Relaxed structures: Ga3Be on amorphous ZrO2

The learned potential PET-MAD made the oxide and the electrode by melting and quenching. DFT then relaxed the atoms toward forces of 0.1 eV/Å.

A periodic stack of oxide and electrode (Be19Ga55O84Zr42), relaxed in r2SCAN:
200
Lattice="10.5 0 0 0 10.5 0 0 0 26.8374" pbc="T T T"
Zr 3.36 2.96 0.12
Zr 1.086 6.396 0.294
Zr 9.374 9.749 0.624
O 8.04 8.03 0.73
Zr 10.015 2.756 0.833
Zr 6.741 1.45 0.977
O 0.471 4.63 1.08
O 5.207 3.106 1.215
O 0.227 8.168 1.168
O 5.001 8.511 1.249
O 0.221 0.785 1.254
O 3.501 0.84 1.269
O 7.958 3.194 1.407
O 7.66 10.259 1.738
Zr 6.693 4.81 1.796
O 4.842 6.021 1.856
O 2.533 3.019 2.039
O 2.098 6.455 2.16
O 2.558 9.156 2.257
Zr 7.046 8.37 2.402
Zr 1.871 0.61 2.489
O 7.592 6.327 2.794
Zr 3.845 7.594 2.809
O 10.388 2.922 2.939
O 5.907 1.307 2.991
Zr 1.294 4.516 3.073
Zr 4.363 2.785 3.242
Zr 0.791 8.007 3.168
O 10.474 6.121 3.508
O 8.788 8.492 3.527
O 5.954 4.152 3.622
O 0.539 10.006 3.657
O 5.513 8.169 3.886
O 8.567 1.053 4.04
O 3.18 4.432 4.015
O 2.892 1.364 4.096
O 2.468 7.645 4.42
Zr 8.802 6.606 4.561
Zr 6.628 1.041 4.906
Zr 9.525 2.753 4.868
O 8.554 4.645 4.94
O 0.853 3.978 5.09
Zr 9.569 10.093 5.118
O 4.947 2.434 5.271
O 10.439 8.006 5.465
Zr 6.485 4.407 5.585
O 6.983 6.596 5.574
O 7.575 9.738 5.687
O 5.096 10.29 5.683
O 7.525 2.597 5.812
Zr 3.428 0.846 6.002
O 10.23 1.251 5.971
Zr 2.708 4.248 5.962
Zr 5.937 8.36 5.985
O 4.661 5.082 6.275
Zr 1.912 7.98 6.348
O 2.113 9.921 6.259
O 4.127 7.791 6.636
O 2.376 5.982 6.913
O 2.655 2.508 6.956
Be 4.033 6.283 7.059
Be 2.72 2.321 8.484
Ga 6.982 4.367 8.614
Ga 6.931 7.373 8.585
Ga 5.272 1.149 8.938
Ga 9.567 8.297 8.883
Ga 7.33 9.921 8.895
Ga 9.204 5.559 9.11
Ga 7.907 2.001 9.234
Ga 2.791 0.102 9.326
Be 5.16 5.815 9.349
Ga 2.725 6.033 9.371
Ga 1.618 8.363 9.419
Ga 0.644 1.652 9.511
Ga 4.285 3.682 9.533
Ga 0.962 4.25 9.66
Be 9.474 0.183 9.883
Be 6.979 6.056 10.52
Ga 4.947 7.425 11.096
Ga 4.971 10.054 11.187
Be 5.495 4.67 11.358
Ga 7.653 8.365 11.368
Ga 6.075 2.024 11.545
Ga 10.376 8.903 11.508
Ga 8.33 4.456 11.619
Ga 2.776 0.995 11.923
Be 0.211 0.769 12.081
Ga 1.122 3.046 12.109
Ga 2.265 7.771 12.057
Ga 8.634 2.041 12.35
Ga 3.966 3.207 12.583
Ga 9.466 6.678 12.744
Ga 1.273 5.492 12.758
Ga 6.837 6.33 12.97
Ga 7.178 10.312 13.033
Ga 4.009 5.864 13.057
Ga 3.474 9.534 13.454
Be 1.58 0.45 13.977
Ga 9.741 9.976 13.982
Be 10.452 1.901 14.132
Ga 8.37 3.373 14.749
Ga 10.051 5.463 15.104
Ga 5.466 9.475 15.081
Ga 4.021 2.581 15.165
Ga 5.756 6.66 15.241
Ga 6.493 1.404 15.256
Ga 3.049 6.725 15.296
Ga 1.443 8.746 15.392
Be 3.125 0.183 15.546
Ga 2.022 4.356 15.462
Ga 9.336 7.905 15.468
Be 1.695 1.886 15.642
Be 10.445 3.246 15.953
Ga 6.175 4.172 15.955
Ga 9.237 1.042 16.082
Be 7.196 8.406 16.202
Be 3.295 1.439 17.385
Be 4.072 7.408 17.526
Be 0.32 4.751 17.719
Ga 4.356 9.71 17.706
Ga 8.907 3.26 17.766
Ga 4.266 3.508 17.842
Ga 6.414 6.769 17.773
Ga 2.307 5.928 17.873
Ga 0.342 7.761 17.854
Ga 8.794 6.077 18.092
Ga 1.367 2.716 18.155
Ga 1.804 10.295 18.209
Ga 9.72 10.425 18.328
Ga 7.267 9.499 18.417
Ga 5.683 1.21 18.52
Be 6.637 3.494 18.516
Be 4.515 5.679 18.77
Be 8.186 1.593 19.247
O 6.634 3.971 19.982
O 4.6 5.771 20.317
O 6.957 8.79 20.425
O 5.428 0.966 20.529
O 8.425 5.869 20.6
O 3.352 2.606 20.692
Zr 6.545 6.745 20.655
O 8.063 1.819 20.773
O 1.067 7.788 20.766
O 1.889 5.358 20.884
Zr 10.473 6.099 20.891
Zr 0.713 9.835 20.922
Zr 4.945 3.765 21.143
O 10.257 3.935 21.159
Zr 3.089 7.137 21.199
Zr 8.226 3.822 21.336
O 2.952 9.299 21.262
Zr 7.099 0.107 21.454
Zr 3.638 0.637 21.498
O 1.42 1.141 21.492
O 9.237 9.83 21.59
Zr 1.706 3.39 21.694
O 5.1 7.587 21.916
O 6.478 5.125 22.187
O 3.532 4.415 22.495
O 5.756 2.773 22.792
O 10.108 6.281 22.805
O 5.406 10.363 22.854
O 2.825 7.019 23.164
O 0.788 9.236 23.245
O 3.231 1.448 23.32
O 8.552 3.59 23.335
O 7.781 0.64 23.455
Zr 9.281 9.68 23.608
O 1.265 3.802 23.704
Zr 5.462 8.386 23.707
O 7.538 8.401 23.692
Zr 6.241 4.493 24.148
O 10.222 0.95 24.32
Zr 2.957 5.057 24.301
Zr 5.142 1.49 24.409
Zr 9.918 5.13 24.438
O 7.853 5.694 24.488
O 4.862 6.03 24.535
Zr 2.008 8.309 24.558
O 3.842 9.252 24.603
Zr 8.562 2.096 24.745
Zr 1.685 1.252 24.769
O 4.297 3.496 24.965
O 1.334 6.266 25.024
O 6.673 2.694 25.28
O 9.3 9.017 25.582
O 3.588 1.263 25.73
Zr 7.9 7.348 25.675
O 5.902 7.995 25.704
O 9.59 3.526 25.767
O 1.744 10.016 25.808
O 9.692 6.325 26.11
O 5.743 0.399 26.35
O 1.439 2.49 26.329
O 2.91 7.751 26.511
O 3.092 5.069 26.551
O 8.611 1.186 26.686
Zr 4.731 6.586 26.711
O 6.564 5.623 26.76
Zr 3.841 9.832 26.782

A periodic stack of oxide and electrode (Be19Ga55O84Zr42), relaxed in r2SCAN:
200
Lattice="10.5 0 0 0 10.5 0 0 0 27.4403" pbc="T T T"
Zr 7.048 0.91 0.244
O 5.585 6.82 0.185
O 8.022 9.559 0.177
Zr 2.401 2.913 0.287
O 3.049 0.889 0.582
Zr 9.576 2.902 0.67
Zr 7.043 5.523 0.72
O 0.895 4.041 1.138
O 3.081 6.035 1.404
O 0.202 6.8 1.351
Zr 9.069 8.385 1.512
O 7.823 2.324 1.584
O 0.189 1.604 1.677
O 8.813 4.661 1.652
Zr 2.044 7.962 1.902
O 5.887 0.675 2.04
O 3.517 2.872 2.134
O 0.442 9.217 2.141
O 6.016 4.559 2.206
O 3.555 9.289 2.382
Zr 3.933 0.877 2.565
O 7.958 7.132 2.563
O 8.553 9.962 2.717
Zr 3.978 4.802 2.801
Zr 0.149 5.21 2.804
Zr 10.372 0.407 3.198
Zr 7.594 3.6 3.303
O 6.104 8.872 3.575
O 2.035 0.751 3.679
O 1.896 4.579 3.759
O 4.759 6.378 3.846
O 2.394 7.417 3.78
Zr 6.95 0.223 3.972
O 6.228 2.354 4.03
O 9.482 4.106 4.045
O 8.731 1.562 4.123
O 10.373 6.581 4.323
Zr 4.235 8.465 4.326
O 4.654 0.317 4.504
Zr 7.268 7.456 4.502
O 4.213 3.923 4.747
O 7.169 5.242 4.731
O 8.025 9.266 5.238
O 0.092 10.453 5.276
Zr 2.053 0.439 5.618
Zr 2.163 3.843 5.64
Zr 1.473 7.035 5.606
O 2.8 9.02 5.717
Zr 5.234 2.228 5.79
O 0.774 2.343 5.823
Zr 5.094 5.572 5.832
O 5.572 7.563 5.793
Zr 9.186 5.147 5.874
Zr 9.326 1.644 6.091
O 6.895 1.097 6.186
O 3.242 2.028 6.25
O 3.114 5.794 6.209
O 0.687 5.141 6.311
O 8.345 6.947 6.289
O 8.691 3.411 6.634
O 0.386 8.114 6.803
O 5.671 3.87 6.879
Zr 9.062 8.797 6.947
O 9.047 0.274 7.571
Ga 7.189 0.65 8.21
Ga 6.307 8.834 8.646
Ga 5.76 3.884 8.869
Ga 8.294 5.158 9.302
Ga 5.761 6.398 9.312
Ga 4.343 10.307 9.291
Ga 0.108 3.847 9.438
Ga 3.542 7.712 9.406
Ga 1.421 1.64 9.457
Ga 1.646 5.899 9.462
Ga 1.576 9.553 9.532
Ga 3.925 2.356 9.612
Be 7.955 7.553 9.556
Ga 10.313 7.652 9.661
Ga 7.572 2.296 10.19
Ga 7.119 9.329 11.136
Be 10.47 2.263 11.347
Be 9.197 4.124 11.53
Ga 2.647 4.548 11.526
Be 1.045 0.409 11.617
Be 2.561 2.114 11.73
Ga 5.265 1.845 11.777
Ga 4.928 5.853 11.821
Ga 9.078 0.288 11.907
Ga 7.454 6.619 11.896
Ga 0.181 6.005 11.986
Ga 2.923 9.387 12.137
Ga 0.226 8.69 12.152
Ga 6.811 3.93 12.333
Ga 2.645 6.872 12.849
Ga 5.442 9.905 12.83
Ga 9.481 2.724 13.382
Be 8.839 5.269 13.443
Ga 2.969 3.332 13.814
Ga 1.713 0.988 13.884
Be 6.201 1.877 13.952
Ga 9.154 8.763 14.186
Ga 4.783 6.397 14.569
Ga 8.333 0.733 14.733
Ga 0.686 5.999 14.762
Ga 3.556 9.686 14.905
Ga 6.564 8.153 14.992
Ga 0.757 3.442 15.237
Ga 5.264 3.972 15.224
Be 5.91 10.438 15.233
Ga 8.148 3.763 15.357
Ga 8.582 6.519 15.493
Ga 4.118 1.608 15.608
Ga 0.216 10.367 15.615
Ga 2.618 7.417 15.681
Be 6.672 1.908 16.044
Be 0.142 8.014 16.074
Be 4.666 7.156 17.195
Ga 5.951 9.181 17.431
Be 5.139 2.851 17.495
Ga 1.687 3.967 17.507
Be 7.035 7.047 17.485
Ga 8.977 1.04 17.607
Be 7.451 3.065 17.735
Ga 5.776 5.086 17.939
Ga 3.079 1.694 17.955
Ga 9.788 3.386 17.964
Be 8.239 5.202 17.952
Ga 9.519 7.125 17.997
Ga 10.351 9.498 18.068
Ga 2.564 6.529 18.195
Ga 6.468 0.969 18.318
Ga 3.646 9.301 18.592
Be 7.922 8.905 18.799
Be 0.215 5.344 18.954
Ga 3.596 4.126 19.184
Ga 1.665 0.336 19.439
Be 1.509 8.451 19.471
Be 5.769 2.871 19.59
O 7.724 8.671 20.308
O 0.671 5.135 20.408
O 4.456 9.716 20.516
O 1.201 8.093 20.981
O 5.784 2.975 21.102
Zr 2.396 6.157 21.114
Zr 9.554 8.244 21.148
O 8.843 3.182 21.304
Zr 6.065 9.094 21.465
O 9.582 10.161 21.616
O 8.986 6.224 21.825
Zr 2.807 9.559 21.839
Zr 10.141 4.474 22.028
O 3.577 7.561 21.982
Zr 4.008 2.941 22.178
O 2.916 1.241 22.374
O 3.351 4.849 22.403
O 6.921 0.12 22.473
O 6.34 7.354 22.459
Zr 7.302 3.056 22.578
O 1.077 6.002 22.876
O 4.715 9.434 23.209
O 9.3 8.338 23.298
Zr 8.824 10.387 23.412
O 5.487 2.236 23.522
O 1.658 9.606 23.546
O 0.794 3.391 23.572
O 6.403 4.619 23.587
Zr 7.97 6.202 23.638
O 8.813 4.225 23.673
Zr 4.734 7.314 23.843
O 8.044 1.807 24.009
O 10.415 0.902 24.254
Zr 1.942 1.331 24.259
O 3.312 3.1 24.264
Zr 2.256 4.914 24.264
Zr 0.735 7.836 24.262
Zr 5.715 0.397 24.357
O 2.642 7.084 24.516
O 9.703 6.318 24.804
O 6.704 7.041 24.927
Zr 9.651 2.735 24.979
O 4.343 5.508 25.014
O 7.259 9.768 24.966
O 3.575 0.422 25.164
Zr 5.363 3.648 25.375
O 4.632 8.232 25.679
O 5.929 1.732 26.097
O 1.295 2.274 26.076
O 0.41 8.047 26.146
O 1.74 5.421 26.226
O 9.698 4.179 26.428
Zr 6.722 8.304 26.478
O 6.758 4.375 26.603
O 8.793 1.72 26.654
Zr 10.321 6.127 26.732
Zr 3.633 6.406 26.794
Zr 3.669 9.86 26.854
O 3.919 3.951 26.953
O 5.575 9.924 27.21
O 8.345 6.997 27.329
O 2.714 8.169 27.411

A periodic stack of oxide and electrode (Be19Ga55O84Zr42), relaxed in r2SCAN:
200
Lattice="10.5 0 0 0 10.5 0 0 0 27.071" pbc="T T T"
O 2.473 2.242 0.034
O 5.015 2.556 -0.002
Zr 7.07 9.591 0.063
Zr 3.442 4.194 0.15
O 5.156 5.464 0.192
Zr 7.149 2.303 0.299
O 9.079 3.299 0.273
O 1.194 8.284 0.368
O 0.399 0.864 0.753
O 9.119 8.928 0.815
O 8.18 0.694 0.985
O 2.408 5.724 1.009
O 5.635 0.393 1.169
O 7.462 6.126 1.177
O 2.937 10.432 1.286
O 10.197 5.957 1.553
O 0.835 3.441 1.683
Zr 5.462 6.825 1.67
O 4.074 8.251 1.795
O 6.718 8.513 1.917
Zr 2.042 1.743 2.134
O 7.004 3.224 2.11
Zr 1.968 8.748 2.179
O 3.501 3.601 2.254
Zr 9.258 3.959 2.269
Zr 9.558 0.137 2.395
Zr 8.72 7.32 2.369
Zr 1.815 4.96 2.893
Zr 4.934 9.878 2.911
O 10.332 8.607 3.045
O 1.175 0.109 3.064
Zr 5.312 2.64 3.142
O 9.553 2.129 3.21
O 3.787 1.149 3.289
O 1.953 6.987 3.268
O 8.337 5.391 3.362
O 5.413 6.246 3.526
O 6.208 0.949 3.792
O 0.06 4.495 4.006
O 3.19 9.187 4.02
O 8.567 10.205 4.074
O 1.845 2.416 4.235
O 8.34 7.545 4.482
O 5.863 9.038 4.586
O 2.635 5.101 4.822
O 5.227 3.451 4.874
Zr 2.203 0.288 4.97
Zr 10.389 2.617 5.171
Zr 9.081 5.633 5.209
Zr 5.889 7.1 5.231
Zr 2.323 7.263 5.226
Zr 9.921 8.928 5.218
Zr 7.038 0.004 5.423
O 0.198 0.652 5.494
O 0.164 6.889 5.608
O 1.452 9.032 5.829
Zr 3.161 3.455 5.924
O 8.775 3.689 5.856
O 4.122 7.121 6.033
O 7.074 5.666 6.076
O 3.387 1.296 6.302
O 6.898 1.736 6.513
O 8.517 9.479 6.511
O 1.23 3.35 6.633
Zr 6.45 3.774 6.666
O 4.53 3.962 7.215
Be 3.824 0.758 7.677
Be 7.016 1.342 8.023
Ga 5.554 9.669 8.087
Ga 0.854 2.862 8.481
Ga 8.378 9.796 8.469
Ga 9.339 1.602 9.045
Ga 6.797 7.727 9.183
Ga 9.278 5.18 9.258
Ga 9.657 7.835 9.348
Ga 2.885 9.544 9.282
Ga 5.943 5.375 9.367
Ga 2.862 1.918 9.542
Ga 7.425 3.274 9.473
Ga 5.362 1.546 9.656
Ga 1.335 4.916 10.052
Ga 3.762 5.144 10.513
Ga 5.28 9.356 10.732
Ga 1.575 7.776 10.832
Ga 9.814 10.397 10.949
Be 8.299 6.855 11.13
Be 7.674 8.923 11.267
Ga 1.861 0.671 11.46
Be 6.216 7.08 11.591
Ga 8.748 2.437 11.725
Ga 7.308 4.808 11.727
Ga 6.869 0.715 11.892
Ga 10.227 5.789 11.942
Be 9.799 8.225 11.948
Be 3.225 9.2 11.972
Ga 3.395 3.071 12.104
Ga 0.694 3.273 12.371
Ga 4.201 6.913 12.669
Be 0.992 9.374 12.678
Ga 4.401 0.717 12.809
Ga 7.775 7.947 13.35
Ga 1.264 0.839 14.133
Ga 6.757 4.332 14.139
Ga 2.575 8.324 14.16
Ga 10.352 7.861 14.339
Ga 9.81 2.573 14.509
Ga 0.371 5.245 14.485
Ga 7.052 10.145 14.489
Ga 2.875 5.555 14.618
Ga 4.39 3.345 14.758
Ga 4.562 9.705 15.043
Ga 9.602 10.366 15.119
Ga 7.089 2.067 15.217
Ga 7.144 6.624 15.297
Ga 3.263 1.303 15.542
Be 5.059 5.499 15.551
Be 3.993 7.448 15.818
Ga 8.837 4.559 15.865
Ga 9.874 8.262 16.975
Ga 1.796 7.742 17.124
Ga 0.328 2.878 17.245
Be 3.41 5.816 17.15
Be 5.727 6.798 17.236
Ga 6.009 9.32 17.204
Be 4.025 0.052 17.596
Ga 0.107 0.291 17.615
Ga 6.044 1.553 17.563
Be 2.231 1.375 17.708
Ga 5.402 4.303 17.677
Be 7.676 7.952 17.784
Ga 2.864 3.616 17.942
Ga 0.744 5.506 18.117
Be 9.178 4.178 18.237
Ga 8.497 1.953 18.309
Ga 7.656 5.773 18.299
Ga 4.004 8.031 18.355
Be 2.079 9.907 18.766
Ga 8.329 9.959 18.887
Be 4 1.761 18.954
Be 7.178 3.705 19.338
O 1.206 6.138 19.979
O 2.038 9.744 20.306
O 4.319 1.576 20.447
O 3.757 4.729 20.44
Zr 4.246 9.905 20.612
O 6.676 3.808 20.777
O 9.791 8.3 20.834
Zr 3.031 6.513 20.886
O 6.179 9.734 20.924
Zr 0.23 10.084 21.152
Zr 4.672 3.316 21.408
O 9.292 4.652 21.427
Zr 10.448 6.457 21.519
Zr 7.726 8.65 21.49
O 6.616 6.651 21.622
O 4.273 7.968 21.565
O 0.766 1.588 21.771
Zr 7.475 4.967 22.316
O 1.587 7.394 22.297
Zr 10.386 3.203 22.468
O 8.801 10.159 22.517
O 3.708 10.467 22.612
O 0.963 4.899 22.655
O 8.876 6.939 22.832
O 3.321 2.876 22.912
O 3.683 5.728 22.87
O 1.071 9.894 22.965
O 5.838 3.949 23.093
Zr 5.21 6.982 23.184
O 6.281 1.217 23.355
O 8.69 2.789 23.38
Zr 2.208 1.081 23.533
O 6.677 8.702 23.482
Zr 5.163 10.066 24.03
Zr 8.239 0.89 24.051
Zr 2.347 4.609 24.127
Zr 1.946 8.329 24.109
O 4.005 8.271 24.198
O 1.093 2.767 24.264
O 6.863 6.055 24.252
Zr 5.448 2.765 24.678
Zr 8.442 7.691 24.671
O 4.004 1.213 24.853
O 2.001 6.487 25.04
O 0.039 8.115 25.119
O 3.977 4.132 25.238
O 1.891 10.193 25.304
O 9.91 1.182 25.407
O 8.502 9.644 25.403
O 6.862 1.058 25.728
O 6.95 3.675 25.749
O 9.166 6.084 25.885
O 5.166 9.656 26.049
O 1.342 4.425 26.151
O 6.989 7.704 26.208
Zr 7.148 5.599 26.341
Zr 10.45 9.839 26.334
Zr 0.389 2.605 26.541
Zr 0.641 6.403 26.702
Zr 4.053 0.662 26.879

A periodic stack of oxide and electrode (Be19Ga55O84Zr42), relaxed in r2SCAN:
200
Lattice="10.5 0 0 0 10.5 0 0 0 27.1151" pbc="T T T"
Zr 7.255 8.689 0.01
O 8.604 3.136 0.147
O 6.01 3.914 0.068
Zr 7.806 5.333 0.107
O 8.119 0.051 0.19
Zr 6.712 1.772 0.172
Zr 4.36 5.316 0.43
Zr 3.948 10.021 0.375
O 2.545 6.108 0.735
O 10.393 1.347 0.972
O 8.306 7.259 1.143
O 2.6 0.874 1.302
O 0.464 3.837 1.323
O 10.498 9.109 1.334
O 5.115 1.116 1.553
O 3.402 3.855 1.566
O 5.79 9.022 1.633
O 0.274 6.558 1.85
O 3.15 8.834 1.792
O 5.261 6.149 2.049
O 7.475 1.773 2.146
O 7.938 4.624 2.062
Zr 9.213 2.854 2.169
Zr 1.715 5.124 2.284
Zr 0.994 0.109 2.391
Zr 3.656 2.155 2.712
Zr 9.45 7.746 2.898
Zr 6.535 0.098 3.009
Zr 4.407 7.893 3.013
O 8.292 9.509 3.138
Zr 6.56 5.115 3.426
O 10.08 1.321 3.455
O 2.768 6.492 3.604
O 5.111 3.611 3.691
O 2.127 1.271 3.801
O 10.008 3.89 3.813
O 2.325 3.83 4.048
O 7.918 6.646 3.996
O 0.344 9.174 3.994
O 4.876 1.059 4.184
O 5.753 9.023 4.28
O 3.211 8.891 4.474
O 10.452 6.643 4.586
O 5.309 6.319 4.7
O 7.453 0.992 4.754
Zr 0.699 2.527 4.78
O 7.444 3.977 4.931
Zr 9.14 10.395 4.93
Zr 3.724 4.992 5.103
Zr 1.668 7.731 5.088
Zr 5.969 2.516 5.377
Zr 9.224 5.227 5.455
Zr 6.9 7.583 5.723
Zr 4.465 9.993 5.746
O 8.384 8.88 5.913
O 10.472 1.019 6.019
O 2.551 6.177 6.213
O 4.633 3.724 6.274
O 0.05 3.812 6.278
O 7.828 6.126 6.606
O 5.453 1.006 6.758
O 5.36 8.487 6.79
Ga 2.329 9.309 7.586
Be 0.111 4.173 7.731
Ga 0.448 0.469 7.926
Ga 2.701 6.636 8.142
Be 4.549 8.361 8.107
Ga 10.129 6.329 8.316
Ga 6.325 1.036 8.563
Be 0.385 8.583 8.75
Ga 8.697 9.697 8.899
Ga 10.24 2.441 9.387
Ga 7.584 3.171 9.484
Ga 1.56 4.596 9.452
Ga 5.186 6.506 9.525
Ga 6.113 9.25 9.678
Ga 7.647 5.815 9.83
Be 9.307 7.581 9.998
Ga 2.332 9.285 10.187
Ga 3.908 4.48 10.481
Be 0.836 0.661 10.861
Be 10.285 9.268 10.914
Ga 8.864 0.873 11.048
Ga 0.913 6.632 10.952
Be 7.996 9 11.129
Ga 1.381 2.998 11.512
Ga 3.48 7.212 11.5
Ga 6.039 2.788 11.599
Ga 2.975 0.674 11.765
Ga 6.377 0.041 11.925
Be 3.68 2.954 12.2
Ga 7.171 6.404 12.59
Ga 9.676 7.606 12.74
Be 4.774 1.296 13.079
Ga 0.535 10.278 13.102
Ga 10.187 3.936 13.202
Ga 3.497 5.138 13.321
Ga 7.446 3.993 13.449
Ga 8.752 1.485 13.491
Ga 7.302 8.81 13.696
Ga 1.142 6.086 13.825
Ga 4.889 7.559 13.751
Be 4.983 3.337 13.915
Ga 3.403 9.737 14.072
Ga 2.721 2.224 14.268
Be 5.674 5.357 14.688
Ga 0.373 1.781 14.933
Ga 0.86 8.435 14.904
Ga 6.948 1.129 15.165
Be 4.692 1.55 15.318
Ga 0.06 4.56 15.689
Be 6.165 3.326 15.828
Ga 8.618 9.037 15.849
Ga 8.071 4.783 15.952
Be 9.064 0.879 16.236
Ga 4.992 9.811 16.244
Ga 4.205 4.389 16.445
Ga 4.964 7.138 16.364
Be 1.967 4.476 17.033
Ga 2.697 8.731 16.966
Be 7.819 2.461 17.118
Ga 0.773 0.379 17.22
Ga 2.593 2.167 17.254
Ga 7.369 6.809 17.317
Ga 0.071 8.089 17.501
Ga 5.034 1.776 17.753
Ga 7.114 10.464 17.789
Ga 3.025 6.32 18.128
Ga 6.501 4.25 18.159
Ga 0.345 5.736 18.227
Ga 9.344 1.46 18.641
Ga 0.494 3.27 18.699
Be 5.305 6.442 18.817
Ga 8.315 8.466 18.854
Be 6.985 2.105 19.163
Be 10.258 9.874 19.219
O 5.55 6.902 20.234
O 0.696 9.764 20.456
O 7.04 1.987 20.712
O 1.29 2.96 20.659
O 7.901 5.679 20.831
Zr 7.804 0.033 20.901
O 3.166 1.078 20.873
O 0.488 6.55 20.991
O 5.997 9.539 21.129
Zr 6.997 3.964 21.241
O 4.962 4.23 21.242
O 3.142 8.144 21.154
Zr 1.03 1.059 21.506
Zr 0.44 4.667 21.534
Zr 4.079 6.327 21.524
Zr 7.219 7.359 21.476
Zr 1.106 8.275 21.71
Zr 4.111 9.965 21.766
Zr 3.523 2.884 21.878
O 8.644 8.862 21.876
O 9.578 1.077 22.041
O 2.551 4.867 22.01
O 9.114 3.925 22.327
O 5.711 6.609 22.785
O 2.146 9.929 22.783
O 4.483 1.232 23.078
O 1.83 2.19 23.057
O 7.287 0.258 23.158
O 6.79 3.279 23.164
O 8.32 6.893 23.42
O 0.533 5.242 23.524
O 3.263 6.991 23.53
Zr 8.519 1.951 23.61
O 0.341 8.406 23.593
O 4.643 9.135 23.637
O 3.853 3.634 23.818
Zr 8.834 8.942 23.933
Zr 9.07 5.196 24.167
Zr 2.419 5.266 24.31
Zr 5.671 0.24 24.51
O 9.357 0.271 24.73
Zr 2.423 8.728 24.668
O 9.589 3.187 24.794
Zr 5.309 7.323 24.782
Zr 2.764 1.945 24.898
Zr 5.703 3.66 24.89
O 6.878 8.771 24.965
O 7.052 1.892 25.234
O 7.334 4.92 25.205
O 4.437 5.422 25.441
O 3.311 0.043 25.463
O 1.63 6.795 25.468
O 1.966 3.777 25.725
O 0.987 1.388 25.806
O 4.663 2.148 25.798
O 4.013 8.201 26.049
O 9.27 8.417 26.058
O 9.681 5.601 26.249
O 1.278 9.148 26.312
Zr 0.17 3.086 26.529
O 5.782 10.39 26.551
Zr 10.12 10.396 26.594
O 6.308 6.8 26.656
Zr 0.409 7.314 26.995
